Relaxed structures from a DFT study of an adlayer of CH3C on Si-terminated Mo3Si(110)

They can include metastable forms and reference structures, such as a clean host or a free molecule. Learned potentials proposed many of the starting structures, and made any amorphous part.

A slab (C12H18Mo48Si24), relaxed in rev-vdW-DF2 with the first 32 atoms held:
102
Lattice="11.9807 0 0 -3.9936 11.2955 0 0 0 25" pbc="T T F"
Si 5.99 0 6
Si 9.984 1.412 6
Si 1.997 2.824 6
Si 5.99 4.236 6
Si -1.997 5.648 6
Si 1.997 7.06 6
Si 5.99 8.472 6
Si -1.997 9.884 6
Mo 0.499 0.706 6.865
Mo 3.494 0.706 6.865
Mo -0.499 3.53 6.865
Mo 8.486 3.53 6.865
Mo 4.493 6.354 6.865
Mo 7.488 6.354 6.865
Mo 0.499 9.178 6.865
Mo 3.494 9.178 6.865
Mo 7.987 0.706 7.729
Mo 5.99 2.118 7.729
Mo 3.994 3.53 7.729
Mo 1.997 4.942 7.729
Mo 0 6.354 7.729
Mo -1.997 7.766 7.729
Mo 7.987 9.178 7.729
Mo 5.99 10.589 7.729
Mo 1.498 2.118 8.594
Mo 10.483 2.118 8.594
Mo 6.489 4.942 8.594
Mo 9.485 4.942 8.594
Mo 2.496 7.766 8.594
Mo 5.491 7.766 8.594
Mo -1.498 10.589 8.594
Mo 1.498 10.589 8.594
Si 11.967 0.003 9.414
Si 4.001 1.407 9.416
Si -0.016 4.219 9.447
Si -0.004 8.478 9.417
Si 3.998 9.884 9.425
Si 7.998 2.841 9.47
Si 4.018 5.659 9.451
Si 7.975 7.043 9.471
Mo 6.53 0.777 10.299
Mo 5.432 3.472 10.328
Mo 2.553 3.611 10.318
Mo 1.448 6.281 10.332
Mo -1.439 6.404 10.328
Mo -2.535 9.101 10.3
Mo 6.567 9.216 10.347
Mo 9.404 0.669 10.352
Mo 2.004 0.705 11.089
Mo 0.006 2.127 11.134
Mo 7.986 4.943 11.127
Mo 3.983 7.765 11.114
Mo 1.979 9.178 11.13
Mo -0.003 10.593 11.145
Mo 9.982 3.509 11.332
Mo 5.986 6.39 11.328
Mo 4.467 2.023 12.133
Mo 0.535 4.828 12.138
Mo 3.469 5.095 12.142
Mo -0.515 7.894 12.116
Mo 4.36 10.467 12.079
Mo 7.609 10.714 12.072
Mo 7.481 2.288 12.183
Mo 8.487 7.608 12.185
Si 6.034 0.012 12.698
Si 2.069 2.766 12.693
Si 5.85 4.233 12.734
Si -1.861 5.674 12.737
Si 1.908 7.12 12.749
Si -2.057 9.911 12.697
Si 9.923 1.125 12.793
Si 6.03 8.759 12.792
C 9.223 2.701 13.348
C 6.756 7.196 13.354
C 2.033 5.436 13.646
C 6.003 10.595 13.627
C 5.987 2.553 13.66
C -1.993 7.358 13.663
C 9.355 3.326 14.712
C 6.619 6.569 14.717
H 8.806 4.282 14.783
H 7.156 5.605 14.784
H 10.41 3.532 14.972
H 5.564 6.378 14.986
C 1.972 5.229 15.137
C 5.856 2.391 15.151
C -1.868 7.533 15.152
C 6.023 10.585 15.155
H 6.021 1.336 15.433
H 2.097 4.157 15.374
H -2.071 8.585 15.425
H 4.851 2.672 15.51
H 8.943 2.659 15.49
H 7.047 7.227 15.495
H -0.854 7.293 15.517
H 6.703 9.806 15.539
H 10.377 0.249 15.563
H 1.005 5.547 15.564
H 5.021 10.398 15.573
H 6.597 2.998 15.698
H 2.771 5.78 15.662
H 9.394 6.905 15.705

A slab (C16H24Mo48Si24), relaxed in rev-vdW-DF2 with the first 32 atoms held:
112
Lattice="11.9807 0 0 -3.9936 11.2955 0 0 0 25" pbc="T T F"
Si 5.99 0 6
Si 9.984 1.412 6
Si 1.997 2.824 6
Si 5.99 4.236 6
Si -1.997 5.648 6
Si 1.997 7.06 6
Si 5.99 8.472 6
Si -1.997 9.884 6
Mo 0.499 0.706 6.865
Mo 3.494 0.706 6.865
Mo -0.499 3.53 6.865
Mo 8.486 3.53 6.865
Mo 4.493 6.354 6.865
Mo 7.488 6.354 6.865
Mo 0.499 9.178 6.865
Mo 3.494 9.178 6.865
Mo 7.987 0.706 7.729
Mo 5.99 2.118 7.729
Mo 3.994 3.53 7.729
Mo 1.997 4.942 7.729
Mo 0 6.354 7.729
Mo -1.997 7.766 7.729
Mo 7.987 9.178 7.729
Mo 5.99 10.589 7.729
Mo 1.498 2.118 8.594
Mo 10.483 2.118 8.594
Mo 6.489 4.942 8.594
Mo 9.485 4.942 8.594
Mo 2.496 7.766 8.594
Mo 5.491 7.766 8.594
Mo -1.498 10.589 8.594
Mo 1.498 10.589 8.594
Si 3.986 1.407 9.446
Si 7.988 2.836 9.43
Si -0.006 4.226 9.425
Si 7.979 7.055 9.446
Si 0.001 8.483 9.43
Si 3.987 9.873 9.425
Si 0.007 0.006 9.468
Si 4.001 5.654 9.468
Mo 9.467 0.632 10.337
Mo 6.502 0.797 10.344
Mo 5.446 3.471 10.291
Mo 2.529 3.579 10.312
Mo 1.48 6.28 10.337
Mo -1.486 6.445 10.344
Mo -2.542 9.119 10.291
Mo 6.523 9.227 10.312
Mo 1.991 0.705 11.123
Mo 9.982 3.529 11.108
Mo 5.984 6.353 11.124
Mo 1.995 9.177 11.108
Mo 8.002 4.963 11.232
Mo 0.015 10.611 11.232
Mo -0.029 2.099 11.292
Mo 3.965 7.746 11.292
Mo 4.364 10.473 12.05
Mo 7.558 2.272 12.084
Mo 0.371 4.825 12.05
Mo -0.429 7.92 12.084
Mo 4.329 2.057 12.186
Mo 3.618 4.975 12.185
Mo 8.322 7.704 12.185
Mo 7.612 10.623 12.185
Si 1.958 2.943 12.736
Si 5.984 4.167 12.703
Si 5.952 8.591 12.736
Si -2.003 9.815 12.703
Si 6.188 0.145 12.772
Si 9.726 1.276 12.785
Si -1.799 5.793 12.772
Si 1.739 6.924 12.784
C 4.471 0.274 13.336
C 8.465 5.921 13.336
C 11.437 1.076 13.358
C 3.45 6.724 13.358
C 7.949 0.703 13.618
C -0.038 6.352 13.618
C 3.572 3.309 13.692
C 7.566 8.956 13.692
H 1.118 1.267 14.748
C 0.029 1.448 14.701
C 7.949 5.522 14.691
H 5.111 6.915 14.748
C 4.023 7.096 14.701
C -0.038 11.17 14.691
H 2.868 0.048 14.795
H 6.861 5.695 14.794
H 8.128 4.453 14.91
H 0.141 10.101 14.909
H -0.145 2.51 14.956
H 3.849 8.158 14.956
C 7.933 0.689 15.143
C -0.054 6.339 15.143
C 3.688 3.437 15.183
C 7.682 9.085 15.183
H 4.452 0.465 15.482
H 11.554 0.834 15.499
H 7.08 1.266 15.539
H 4.728 3.69 15.46
H -0.107 5.313 15.544
H 8.445 6.112 15.482
H 3.567 6.481 15.499
H -0.916 6.906 15.538
H -3.258 9.337 15.46
H 3.874 10.959 15.543
H 8.846 1.146 15.563
H 3.038 4.232 15.588
H 0.852 6.809 15.562
H 7.033 9.88 15.588
H 3.429 2.497 15.698
H 7.422 8.145 15.698

A slab (C16H24Mo48Si24), relaxed in rev-vdW-DF2 with the first 32 atoms held:
112
Lattice="11.9807 0 0 -3.9936 11.2955 0 0 0 25" pbc="T T F"
Si 5.99 0 6
Si 9.984 1.412 6
Si 1.997 2.824 6
Si 5.99 4.236 6
Si -1.997 5.648 6
Si 1.997 7.06 6
Si 5.99 8.472 6
Si -1.997 9.884 6
Mo 0.499 0.706 6.865
Mo 3.494 0.706 6.865
Mo -0.499 3.53 6.865
Mo 8.486 3.53 6.865
Mo 4.493 6.354 6.865
Mo 7.488 6.354 6.865
Mo 0.499 9.178 6.865
Mo 3.494 9.178 6.865
Mo 7.987 0.706 7.729
Mo 5.99 2.118 7.729
Mo 3.994 3.53 7.729
Mo 1.997 4.942 7.729
Mo 0 6.354 7.729
Mo -1.997 7.766 7.729
Mo 7.987 9.178 7.729
Mo 5.99 10.589 7.729
Mo 1.498 2.118 8.594
Mo 10.483 2.118 8.594
Mo 6.489 4.942 8.594
Mo 9.485 4.942 8.594
Mo 2.496 7.766 8.594
Mo 5.491 7.766 8.594
Mo -1.498 10.589 8.594
Mo 1.498 10.589 8.594
Si 11.978 0 9.419
Si 0.016 4.241 9.438
Si -0.009 8.475 9.401
Si 3.988 9.871 9.432
Si 3.994 1.393 9.455
Si 7.99 2.834 9.457
Si 4.004 5.666 9.463
Si 7.972 7.046 9.452
Mo 9.426 0.64 10.332
Mo 5.468 3.492 10.314
Mo 2.565 3.57 10.327
Mo -1.482 6.431 10.332
Mo -2.558 9.116 10.287
Mo 6.51 9.254 10.325
Mo 6.532 0.783 10.388
Mo 1.489 6.259 10.366
Mo 1.948 0.663 11.135
Mo -0.004 2.113 11.117
Mo 10.001 3.552 11.136
Mo 5.993 6.377 11.14
Mo 1.98 9.134 11.067
Mo 8.01 4.94 11.243
Mo -0.012 10.595 11.193
Mo 3.967 7.757 11.289
Mo -0.452 7.939 12.038
Mo 7.597 10.638 12.13
Mo 4.514 2.044 12.184
Mo 7.53 2.242 12.211
Mo 0.517 4.8 12.196
Mo 3.497 4.994 12.215
Mo 8.307 7.67 12.152
Mo 4.415 10.585 12.187
Si 10.017 1.485 12.689
Si 2 2.675 12.686
Si 5.925 4.281 12.733
Si 5.988 8.622 12.74
Si -2.056 9.752 12.697
Si 2.051 11.109 12.747
Si -1.731 5.77 12.763
Si 1.716 7.045 12.811
C 4.352 0.226 13.259
C 8.529 5.912 13.326
C 3.458 6.861 13.289
C -0.035 6.496 13.644
C 7.667 9.033 13.641
C 6.098 2.666 13.689
C 2.119 4.197 13.697
C 8.84 0.536 13.762
C 3.712 0.005 14.604
H 2.626 0.216 14.576
H 5.166 6.99 14.623
C 4.073 7.159 14.634
C 8.019 5.529 14.688
H 6.919 5.619 14.775
H 8.284 4.488 14.949
H 3.904 8.213 14.931
H -0.15 10.262 14.96
C -0.223 6.667 15.149
C 7.82 9.167 15.135
C 5.993 2.514 15.179
C 2.087 4.306 15.193
C 8.717 0.496 15.252
H 4.136 0.677 15.367
H 3.667 6.517 15.433
H -1.15 7.231 15.351
H -3.091 9.138 15.41
H 6.06 1.455 15.473
H 2.029 5.353 15.524
H 8.453 6.184 15.465
H 7.412 10.115 15.524
H 7.753 0.067 15.569
H 5.039 2.908 15.572
H 1.227 3.773 15.633
H 3.003 3.879 15.639
H 0.6 7.243 15.607
H 8.837 1.483 15.729
H 6.807 3.045 15.704
H -0.292 5.705 15.681
H 7.322 8.341 15.671
H 5.506 11.129 15.661

A slab (C16H24Mo48Si24), relaxed in rev-vdW-DF2 with the first 32 atoms held:
112
Lattice="11.9807 0 0 -3.9936 11.2955 0 0 0 25" pbc="T T F"
Si 5.99 0 6
Si 9.984 1.412 6
Si 1.997 2.824 6
Si 5.99 4.236 6
Si -1.997 5.648 6
Si 1.997 7.06 6
Si 5.99 8.472 6
Si -1.997 9.884 6
Mo 0.499 0.706 6.865
Mo 3.494 0.706 6.865
Mo -0.499 3.53 6.865
Mo 8.486 3.53 6.865
Mo 4.493 6.354 6.865
Mo 7.488 6.354 6.865
Mo 0.499 9.178 6.865
Mo 3.494 9.178 6.865
Mo 7.987 0.706 7.729
Mo 5.99 2.118 7.729
Mo 3.994 3.53 7.729
Mo 1.997 4.942 7.729
Mo 0 6.354 7.729
Mo -1.997 7.766 7.729
Mo 7.987 9.178 7.729
Mo 5.99 10.589 7.729
Mo 1.498 2.118 8.594
Mo 10.483 2.118 8.594
Mo 6.489 4.942 8.594
Mo 9.485 4.942 8.594
Mo 2.496 7.766 8.594
Mo 5.491 7.766 8.594
Mo -1.498 10.589 8.594
Mo 1.498 10.589 8.594
Si 3.993 1.411 9.418
Si -0.01 4.227 9.428
Si 4.006 5.661 9.428
Si 7.991 7.053 9.45
Si 3.992 9.884 9.422
Si 0.009 0.011 9.451
Si 8.006 2.838 9.462
Si -0.006 8.476 9.45
Mo 6.546 0.773 10.289
Mo 5.452 3.466 10.327
Mo 2.563 3.585 10.302
Mo 1.439 6.297 10.35
Mo -1.454 6.383 10.295
Mo 6.565 9.192 10.324
Mo 9.433 0.666 10.351
Mo -2.536 9.134 10.352
Mo 0.015 2.149 11.122
Mo 8.001 4.95 11.12
Mo 4.009 7.767 11.112
Mo 0.035 10.644 11.1
Mo 1.995 9.156 11.198
Mo 2.029 0.732 11.255
Mo 9.991 3.519 11.322
Mo 6.003 6.379 11.279
Mo 4.521 2.01 12.141
Mo 0.482 4.77 12.095
Mo 3.565 5.059 12.082
Mo 4.377 10.459 12.072
Mo 7.578 10.762 12.104
Mo 7.5 2.285 12.163
Mo 8.48 7.556 12.168
Mo -0.442 7.89 12.158
Si 6.069 0.017 12.69
Si 2.162 2.941 12.733
Si 5.917 4.236 12.727
Si -1.813 5.71 12.748
Si -1.901 9.775 12.737
Si 9.902 1.142 12.804
Si 2.012 6.86 12.762
Si 6.037 8.761 12.774
C 9.244 2.741 13.333
C 6.791 7.219 13.368
C 1.175 8.331 13.405
C -2.812 11.202 13.374
C 1.973 4.847 13.604
C 5.947 10.595 13.64
C 6.009 2.562 13.663
C -2.065 7.408 13.681
C 1.259 0.567 14.722
C 9.351 3.373 14.695
C 6.571 6.601 14.724
C 1.333 9.027 14.724
H 0.663 1.498 14.755
H 8.796 4.327 14.75
H 7.113 5.645 14.839
H 0.774 9.981 14.756
H 5.503 6.404 14.93
H 2.294 0.815 15.018
H 10.401 3.591 14.97
H 2.386 9.241 14.979
C 2.021 4.853 15.121
C 5.897 2.396 15.154
C -1.991 7.531 15.178
C 5.9 10.586 15.163
H 6.077 1.341 15.429
H 4.891 2.661 15.525
H 8.931 2.711 15.474
H 3.02 4.589 15.508
H 1.778 5.859 15.509
H 6.941 7.277 15.517
H 0.92 8.392 15.529
H -2.131 8.583 15.486
H 4.905 10.293 15.535
H -3.15 11.187 15.492
H 10.126 0.282 15.587
H 1.286 4.154 15.556
H -1.017 7.203 15.579
H 6.638 9.881 15.585
H 6.634 3.008 15.701
H 9.204 6.937 15.674

A slab (C16H24Mo48Si24), relaxed in rev-vdW-DF2 with the first 32 atoms held:
112
Lattice="11.9807 0 0 -3.9936 11.2955 0 0 0 25" pbc="T T F"
Si 5.99 0 6
Si 9.984 1.412 6
Si 1.997 2.824 6
Si 5.99 4.236 6
Si -1.997 5.648 6
Si 1.997 7.06 6
Si 5.99 8.472 6
Si -1.997 9.884 6
Mo 0.499 0.706 6.865
Mo 3.494 0.706 6.865
Mo -0.499 3.53 6.865
Mo 8.486 3.53 6.865
Mo 4.493 6.354 6.865
Mo 7.488 6.354 6.865
Mo 0.499 9.178 6.865
Mo 3.494 9.178 6.865
Mo 7.987 0.706 7.729
Mo 5.99 2.118 7.729
Mo 3.994 3.53 7.729
Mo 1.997 4.942 7.729
Mo 0 6.354 7.729
Mo -1.997 7.766 7.729
Mo 7.987 9.178 7.729
Mo 5.99 10.589 7.729
Mo 1.498 2.118 8.594
Mo 10.483 2.118 8.594
Mo 6.489 4.942 8.594
Mo 9.485 4.942 8.594
Mo 2.496 7.766 8.594
Mo 5.491 7.766 8.594
Mo -1.498 10.589 8.594
Mo 1.498 10.589 8.594
Si 7.989 2.84 9.431
Si -0.001 4.236 9.407
Si 7.975 7.052 9.442
Si -0.004 8.488 9.424
Si 3.997 1.406 9.472
Si 4.001 5.654 9.462
Si 3.995 9.859 9.45
Si 7.98 11.279 9.45
Mo 9.431 0.636 10.32
Mo 6.529 0.773 10.344
Mo 5.471 3.483 10.343
Mo 2.551 3.57 10.325
Mo 1.488 6.268 10.331
Mo -1.476 6.447 10.334
Mo -2.541 9.118 10.279
Mo 6.531 9.23 10.361
Mo 1.936 0.695 11.146
Mo -0.033 2.109 11.126
Mo 9.978 3.556 11.117
Mo 5.972 6.367 11.116
Mo 1.97 9.155 11.093
Mo 8.002 4.961 11.217
Mo -0.005 10.63 11.249
Mo 3.951 7.753 11.298
Mo 0.388 4.812 12.036
Mo 7.493 2.259 12.099
Mo 8.327 7.674 12.134
Mo -0.448 7.938 12.085
Mo 4.474 10.543 12.13
Mo 3.569 4.971 12.182
Mo 4.436 2.131 12.304
Mo 7.484 10.645 12.263
Si 9.94 1.501 12.706
Si 1.899 2.799 12.723
Si -2.085 9.804 12.688
Si 6.002 4.31 12.775
Si -1.778 5.804 12.755
Si 1.712 6.936 12.776
Si 5.955 8.495 12.772
Si 2.144 11.254 12.75
C 4.398 0.25 13.287
C 8.482 5.88 13.304
C 3.431 6.745 13.333
C -0.034 6.344 13.611
C 6.195 2.695 13.687
C 3.342 3.43 13.712
C 7.556 8.807 13.709
C 5.868 11.213 13.674
C -0.163 11.242 14.646
H 2.746 0.163 14.688
C 8.016 5.522 14.689
C 3.98 7.096 14.693
H 6.924 5.651 14.825
H 5.064 6.885 14.765
H 8.257 4.477 14.945
H 3.828 8.163 14.939
H -0.028 10.18 14.927
C 6.447 2.324 15.123
C -0.055 6.311 15.138
C 5.591 11.068 15.146
C 3.393 3.661 15.193
C 7.894 8.853 15.177
H 6.379 1.23 15.257
H -3.028 8.572 15.325
H 8.631 0.259 15.411
H 4.308 0.564 15.426
H 7.463 2.611 15.441
H 8.504 6.162 15.442
H 5.496 10.009 15.438
H 4.309 4.202 15.482
H 2.543 4.284 15.52
H -0.159 5.283 15.525
H 3.491 6.499 15.482
H -0.888 6.912 15.54
H 0.872 6.731 15.565
H 7.768 9.851 15.617
H 10.375 0.225 15.771
H 3.355 2.719 15.768
H 5.742 2.786 15.83
H 7.278 8.152 15.765

A slab (C20H30Mo48Si24), relaxed in rev-vdW-DF2 with the first 32 atoms held:
122
Lattice="11.9807 0 0 -3.9936 11.2955 0 0 0 25" pbc="T T F"
Si 5.99 0 6
Si 9.984 1.412 6
Si 1.997 2.824 6
Si 5.99 4.236 6
Si -1.997 5.648 6
Si 1.997 7.06 6
Si 5.99 8.472 6
Si -1.997 9.884 6
Mo 0.499 0.706 6.865
Mo 3.494 0.706 6.865
Mo -0.499 3.53 6.865
Mo 8.486 3.53 6.865
Mo 4.493 6.354 6.865
Mo 7.488 6.354 6.865
Mo 0.499 9.178 6.865
Mo 3.494 9.178 6.865
Mo 7.987 0.706 7.729
Mo 5.99 2.118 7.729
Mo 3.994 3.53 7.729
Mo 1.997 4.942 7.729
Mo 0 6.354 7.729
Mo -1.997 7.766 7.729
Mo 7.987 9.178 7.729
Mo 5.99 10.589 7.729
Mo 1.498 2.118 8.594
Mo 10.483 2.118 8.594
Mo 6.489 4.942 8.594
Mo 9.485 4.942 8.594
Mo 2.496 7.766 8.594
Mo 5.491 7.766 8.594
Mo -1.498 10.589 8.594
Mo 1.498 10.589 8.594
Si 0.006 0.009 9.446
Si -0.014 4.221 9.405
Si 4 5.657 9.446
Si 3.979 9.869 9.405
Si 4.001 1.418 9.459
Si 7.978 2.844 9.454
Si 7.995 7.066 9.46
Si -0.009 8.492 9.454
Mo 9.454 0.632 10.319
Mo 5.463 3.487 10.346
Mo 2.543 3.573 10.309
Mo 1.467 6.28 10.319
Mo -2.524 9.135 10.346
Mo 6.536 9.22 10.309
Mo 6.513 0.798 10.352
Mo -1.474 6.446 10.352
Mo 1.969 0.724 11.116
Mo 9.962 3.526 11.111
Mo 5.963 6.371 11.116
Mo 1.975 9.174 11.111
Mo 8.019 5.018 11.239
Mo 0.032 10.666 11.239
Mo -0.063 2.09 11.278
Mo 3.931 7.738 11.278
Mo 0.383 4.77 11.992
Mo 4.376 10.418 11.991
Mo 7.486 2.254 12.205
Mo 3.56 4.994 12.167
Mo -0.5 7.901 12.204
Mo 7.554 10.642 12.166
Mo 4.438 2.162 12.323
Mo 8.432 7.809 12.323
Si 1.951 2.828 12.679
Si 6.003 4.364 12.721
Si 5.945 8.476 12.679
Si -1.984 10.011 12.721
Si 6.202 0.044 12.772
Si 9.669 1.271 12.784
Si -1.785 5.691 12.773
Si 1.682 6.919 12.784
C 4.489 0.264 13.329
C 11.397 1.119 13.314
C 8.483 5.912 13.329
C 3.41 6.768 13.314
C 7.986 0.483 13.614
C -0.001 6.131 13.614
C 6.142 2.857 13.742
C 3.33 3.511 13.717
C -1.845 8.504 13.742
C 7.324 9.159 13.717
H 2.851 0.016 14.747
H 1.06 1.301 14.735
C -0.029 1.484 14.668
C 7.949 5.585 14.696
H 6.845 5.664 14.747
H 5.054 6.953 14.734
C 3.965 7.134 14.668
C -0.038 11.232 14.696
H -0.204 2.548 14.914
H 3.789 8.198 14.913
H 8.22 4.566 15.02
H 0.232 10.213 15.019
C 8.098 0.157 15.101
C 0.113 5.805 15.102
C 6.32 2.71 15.228
C 3.342 3.68 15.207
H 0.568 4.81 15.233
C -1.665 8.355 15.228
C 7.338 9.328 15.207
H 4.56 10.458 15.232
H 4.343 0.634 15.458
H 11.48 0.88 15.464
H 7.383 2.6 15.489
H 4.165 4.332 15.533
H 8.336 6.284 15.458
H 3.495 6.531 15.464
H -0.602 8.244 15.487
H 8.165 9.974 15.533
H 7.12 0.126 15.606
H 8.726 0.88 15.649
H 5.801 1.828 15.63
H 2.414 4.162 15.554
H -0.865 5.774 15.607
H 0.742 6.528 15.649
H -2.184 7.473 15.629
H 6.414 9.818 15.555
H 3.434 2.721 15.746
H 7.423 8.368 15.746
H 5.955 3.582 15.789
H -2.029 9.226 15.79

A slab (C20H30Mo48Si24), relaxed in rev-vdW-DF2 with the first 32 atoms held:
122
Lattice="11.9807 0 0 -3.9936 11.2955 0 0 0 25" pbc="T T F"
Si 5.99 0 6
Si 9.984 1.412 6
Si 1.997 2.824 6
Si 5.99 4.236 6
Si -1.997 5.648 6
Si 1.997 7.06 6
Si 5.99 8.472 6
Si -1.997 9.884 6
Mo 0.499 0.706 6.865
Mo 3.494 0.706 6.865
Mo -0.499 3.53 6.865
Mo 8.486 3.53 6.865
Mo 4.493 6.354 6.865
Mo 7.488 6.354 6.865
Mo 0.499 9.178 6.865
Mo 3.494 9.178 6.865
Mo 7.987 0.706 7.729
Mo 5.99 2.118 7.729
Mo 3.994 3.53 7.729
Mo 1.997 4.942 7.729
Mo 0 6.354 7.729
Mo -1.997 7.766 7.729
Mo 7.987 9.178 7.729
Mo 5.99 10.589 7.729
Mo 1.498 2.118 8.594
Mo 10.483 2.118 8.594
Mo 6.489 4.942 8.594
Mo 9.485 4.942 8.594
Mo 2.496 7.766 8.594
Mo 5.491 7.766 8.594
Mo -1.498 10.589 8.594
Mo 1.498 10.589 8.594
Si 0.029 0.009 9.417
Si 3.991 1.409 9.444
Si -0.008 4.237 9.427
Si 4.006 5.647 9.406
Si -0.002 8.476 9.447
Si 3.978 9.877 9.442
Si 7.981 2.842 9.495
Si 7.982 7.038 9.492
Mo 6.501 0.745 10.324
Mo 9.438 0.65 10.345
Mo 5.468 3.473 10.317
Mo 2.563 3.588 10.319
Mo 1.413 6.328 10.326
Mo -1.485 6.426 10.329
Mo -2.543 9.143 10.343
Mo 6.549 9.241 10.309
Mo 0.071 2.082 11.1
Mo 3.963 7.735 11.077
Mo 0.014 10.563 11.102
Mo 2.027 0.719 11.24
Mo 10.012 3.51 11.152
Mo 6.009 6.399 11.21
Mo 7.979 4.85 11.347
Mo 1.98 9.12 11.284
Mo 3.621 5.086 12.046
Mo 4.477 1.932 12.131
Mo 0.376 4.761 12.066
Mo 4.409 10.535 12.097
Mo 7.59 10.629 12.082
Mo -0.51 7.888 12.188
Mo 7.521 2.077 12.281
Mo 8.461 7.747 12.345
Si 10.088 1.415 12.683
Si -1.993 5.679 12.708
Si 5.889 8.64 12.683
Si 2 11.218 12.749
Si 2.169 3.135 12.764
Si 5.819 4.174 12.771
Si 1.93 6.727 12.792
Si -1.958 9.924 12.786
C -0.74 2.985 12.944
C 2.686 1.498 13.303
C 7.558 3.941 13.321
C 6.671 7.064 13.272
C 1.211 8.3 13.344
C 2.038 4.925 13.637
C 8.679 0.762 13.671
C 5.796 1.482 13.723
C -1.864 7.199 13.747
C 8.431 9.562 13.694
C -0.523 3.028 14.466
C 2.539 0.916 14.684
H 0.499 2.704 14.718
H 9.136 3.573 14.737
C 8.188 4.121 14.675
C 6.253 6.626 14.658
C 1.398 8.929 14.703
H 6.234 5.531 14.779
H 0.837 9.877 14.804
H -0.893 11.266 14.808
H 1.488 0.697 14.934
H -0.651 4.045 14.873
H 8.398 5.176 14.917
H 5.228 6.967 14.899
H 2.461 9.144 14.921
H 10.777 2.362 15.028
C 8.632 0.415 15.132
C 7.975 9.699 15.12
C 5.683 1.779 15.191
C 2.189 4.919 15.158
C -1.669 7.329 15.226
H 6.954 9.297 15.24
H 5.201 2.76 15.354
H 6.933 7.023 15.432
H 7.934 10.756 15.438
H 5.433 10.993 15.393
H 3.683 11.229 15.399
H 2.916 1.61 15.454
H 7.544 3.731 15.482
H 2.731 4.026 15.516
H 2.771 5.792 15.499
H 1.027 8.256 15.496
H -1.475 8.377 15.512
H -0.788 6.749 15.557
H 5.069 1.028 15.714
H 6.655 1.807 15.703
H 1.217 4.947 15.677
H 8.75 1.298 15.788
H 9.442 6.973 15.807
H 8.619 9.17 15.84

A slab (C20H30Mo48Si24), relaxed in rev-vdW-DF2 with the first 32 atoms held:
122
Lattice="11.9807 0 0 -3.9936 11.2955 0 0 0 25" pbc="T T F"
Si 5.99 0 6
Si 9.984 1.412 6
Si 1.997 2.824 6
Si 5.99 4.236 6
Si -1.997 5.648 6
Si 1.997 7.06 6
Si 5.99 8.472 6
Si -1.997 9.884 6
Mo 0.499 0.706 6.865
Mo 3.494 0.706 6.865
Mo -0.499 3.53 6.865
Mo 8.486 3.53 6.865
Mo 4.493 6.354 6.865
Mo 7.488 6.354 6.865
Mo 0.499 9.178 6.865
Mo 3.494 9.178 6.865
Mo 7.987 0.706 7.729
Mo 5.99 2.118 7.729
Mo 3.994 3.53 7.729
Mo 1.997 4.942 7.729
Mo 0 6.354 7.729
Mo -1.997 7.766 7.729
Mo 7.987 9.178 7.729
Mo 5.99 10.589 7.729
Mo 1.498 2.118 8.594
Mo 10.483 2.118 8.594
Mo 6.489 4.942 8.594
Mo 9.485 4.942 8.594
Mo 2.496 7.766 8.594
Mo 5.491 7.766 8.594
Mo -1.498 10.589 8.594
Mo 1.498 10.589 8.594
Si 0.005 0.017 9.446
Si 4.001 1.426 9.446
Si 7.972 2.844 9.45
Si -0.015 4.221 9.399
Si 4.008 5.652 9.442
Si 0.001 8.475 9.437
Si 3.974 9.861 9.406
Si 7.997 7.071 9.47
Mo 9.453 0.625 10.314
Mo 6.507 0.793 10.338
Mo 2.546 3.577 10.318
Mo 1.472 6.278 10.316
Mo -1.487 6.45 10.349
Mo 6.535 9.212 10.302
Mo 5.446 3.467 10.368
Mo -2.529 9.159 10.378
Mo 1.975 0.784 11.147
Mo 9.945 3.535 11.109
Mo 5.961 6.371 11.116
Mo 0.043 10.633 11.13
Mo 8.008 5.017 11.25
Mo 1.976 9.177 11.151
Mo -0.075 2.092 11.278
Mo 3.934 7.734 11.283
Mo 0.353 4.793 11.98
Mo 4.37 10.435 11.985
Mo 7.486 2.259 12.198
Mo 3.579 4.974 12.17
Mo -0.504 7.9 12.196
Mo 7.545 10.64 12.17
Mo 8.413 7.793 12.316
Mo 4.463 2.057 12.398
Si 1.905 2.924 12.697
Si 6.007 4.349 12.732
Si 5.946 8.49 12.675
Si -1.97 10.035 12.71
Si 6.138 0.036 12.764
Si 9.666 1.29 12.764
Si -1.803 5.698 12.776
Si 1.677 6.903 12.783
C 3.229 0.282 12.919
C 11.382 1.113 13.33
C 3.408 6.774 13.299
C 8.478 5.926 13.356
C 7.961 0.458 13.591
C -0.011 6.149 13.613
C 6.127 2.817 13.742
C 3.308 3.48 13.725
C -1.817 8.539 13.731
C 7.332 9.193 13.716
C 3.452 0.3 14.439
C -0.111 1.553 14.688
C 7.947 5.59 14.721
H 5.053 6.965 14.719
C 3.963 7.142 14.653
H 0.051 10.709 14.732
H 4.019 1.179 14.788
H 0.987 1.503 14.784
H 6.846 5.692 14.781
H -0.403 2.596 14.912
H 3.783 8.208 14.89
H 2.505 0.292 15.004
H 8.201 4.561 15.029
C 8.107 0.141 15.077
C 0.088 5.831 15.104
C 6.301 2.669 15.233
C 3.359 3.751 15.201
H 0.556 4.844 15.245
C -1.631 8.429 15.221
C 7.327 9.325 15.211
H 4.527 10.423 15.201
H 11.448 0.913 15.484
H 7.363 2.559 15.497
H 2.454 4.291 15.525
H 4.212 4.391 15.469
H 8.358 6.271 15.487
H 3.495 6.545 15.455
H -0.561 8.384 15.482
H 7.149 0.157 15.616
H 8.788 0.839 15.594
H 5.775 1.788 15.637
H -0.896 5.785 15.595
H -2.103 7.528 15.64
H 6.365 9.734 15.562
H 8.101 10.023 15.561
H 0.695 6.568 15.657
H 7.477 8.362 15.728
H 3.423 2.835 15.815
H 5.934 3.542 15.792
H -2.048 9.288 15.766
